Relaxed structures: Co4Ga

Biaxial strain was applied to Co4Ga in the (001) plane. Positive strain is tensile. The atoms and the rest of the lattice relaxed, so that the only stress is the imposed one.

Co4Ga (I4/m), spin-polarized, relaxed in LDA (our DFT code):
{"group": "I4/m", "cell": {"a": 5.485, "c": 3.472}, "sites": [["Co", "8h", 0.0965, 0.6954, 0.5], ["Ga", "2a", 0, 0, 0]]}

Co4Ga (I4/m), -1.2% biaxial strain in the (001) plane, spin-polarized, relaxed in PBEsol (VASP):
{"group": "I4/m", "cell": {"a": 5.48, "c": 3.574}, "sites": [["Co", "8h", 0.0945, 0.6966, 0.5], ["Ga", "2a", 0, 0, 0]]}

Co4Ga (I4/m), -1.2% biaxial strain in the (001) plane, spin-polarized, relaxed in LDA (our DFT code):
{"group": "I4/m", "cell": {"a": 5.419, "c": 3.525}, "sites": [["Co", "8h", 0.0958, 0.696, 0.5], ["Ga", "2a", 0, 0, 0]]}

Co4Ga (I4/m), -1.2% biaxial strain in the (001) plane, spin-polarized, relaxed in r2SCAN (our DFT code) (doubtful):
{"group": "I4/m", "cell": {"a": 5.547, "c": 3.669}, "sites": [["Co", "8h", 0.0968, 0.696, 0.5], ["Ga", "2a", 0, 0, 0]]}

Co4Ga (I4/m), -2.4% biaxial strain in the (001) plane, spin-polarized, relaxed in PBEsol (VASP):
{"group": "I4/m", "cell": {"a": 5.413, "c": 3.626}, "sites": [["Co", "8h", 0.0937, 0.6972, 0.5], ["Ga", "2a", 0, 0, 0]]}

Co4Ga (I4/m), -2.4% biaxial strain in the (001) plane, spin-polarized, relaxed in LDA (our DFT code):
{"group": "I4/m", "cell": {"a": 5.353, "c": 3.575}, "sites": [["Co", "8h", 0.0951, 0.6965, 0.5], ["Ga", "2a", 0, 0, 0]]}

Co4Ga (I4/m), -2.4% biaxial strain in the (001) plane, spin-polarized, relaxed in r2SCAN (our DFT code) (doubtful):
{"group": "I4/m", "cell": {"a": 5.48, "c": 3.721}, "sites": [["Co", "8h", 0.0969, 0.6962, 0.5], ["Ga", "2a", 0, 0, 0]]}

Co4Ga (I4/m), -3.6% biaxial strain in the (001) plane, spin-polarized, relaxed in PBEsol (VASP):
{"group": "I4/m", "cell": {"a": 5.347, "c": 3.677}, "sites": [["Co", "8h", 0.093, 0.6978, 0.5], ["Ga", "2a", 0, 0, 0]]}

Co4Ga (I4/m), -3.6% biaxial strain in the (001) plane, spin-polarized, relaxed in LDA (our DFT code):
{"group": "I4/m", "cell": {"a": 5.287, "c": 3.624}, "sites": [["Co", "8h", 0.0946, 0.6971, 0.5], ["Ga", "2a", 0, 0, 0]]}

Co4Ga (I4/m), -3.6% biaxial strain in the (001) plane, spin-polarized, relaxed in r2SCAN (our DFT code) (doubtful):
{"group": "I4/m", "cell": {"a": 5.412, "c": 3.769}, "sites": [["Co", "8h", 0.0969, 0.6966, 0.5], ["Ga", "2a", 0, 0, 0]]}

Co4Ga (I4/m), -3.6% biaxial strain in the (001) plane, other dimensions held, spin-polarized, relaxed in PBEsol (VASP):
{"group": "I4/m", "cell": {"a": 5.347, "c": 3.518}, "sites": [["Co", "8h", 0.0955, 0.6968, 0.5], ["Ga", "2a", 0, 0, 0]]}

Co4Ga (I4/m), -3.6% biaxial strain in the (001) plane, other dimensions held, spin-polarized, relaxed in LDA (our DFT code):
{"group": "I4/m", "cell": {"a": 5.287, "c": 3.472}, "sites": [["Co", "8h", 0.097, 0.696, 0.5], ["Ga", "2a", 0, 0, 0]]}

Co4Ga (I4/m), -3.6% biaxial strain in the (001) plane, other dimensions held, spin-polarized, relaxed in r2SCAN (our DFT code) (doubtful):
{"group": "I4/m", "cell": {"a": 5.412, "c": 3.615}, "sites": [["Co", "8h", 0.0962, 0.6963, 0.5], ["Ga", "2a", 0, 0, 0]]}
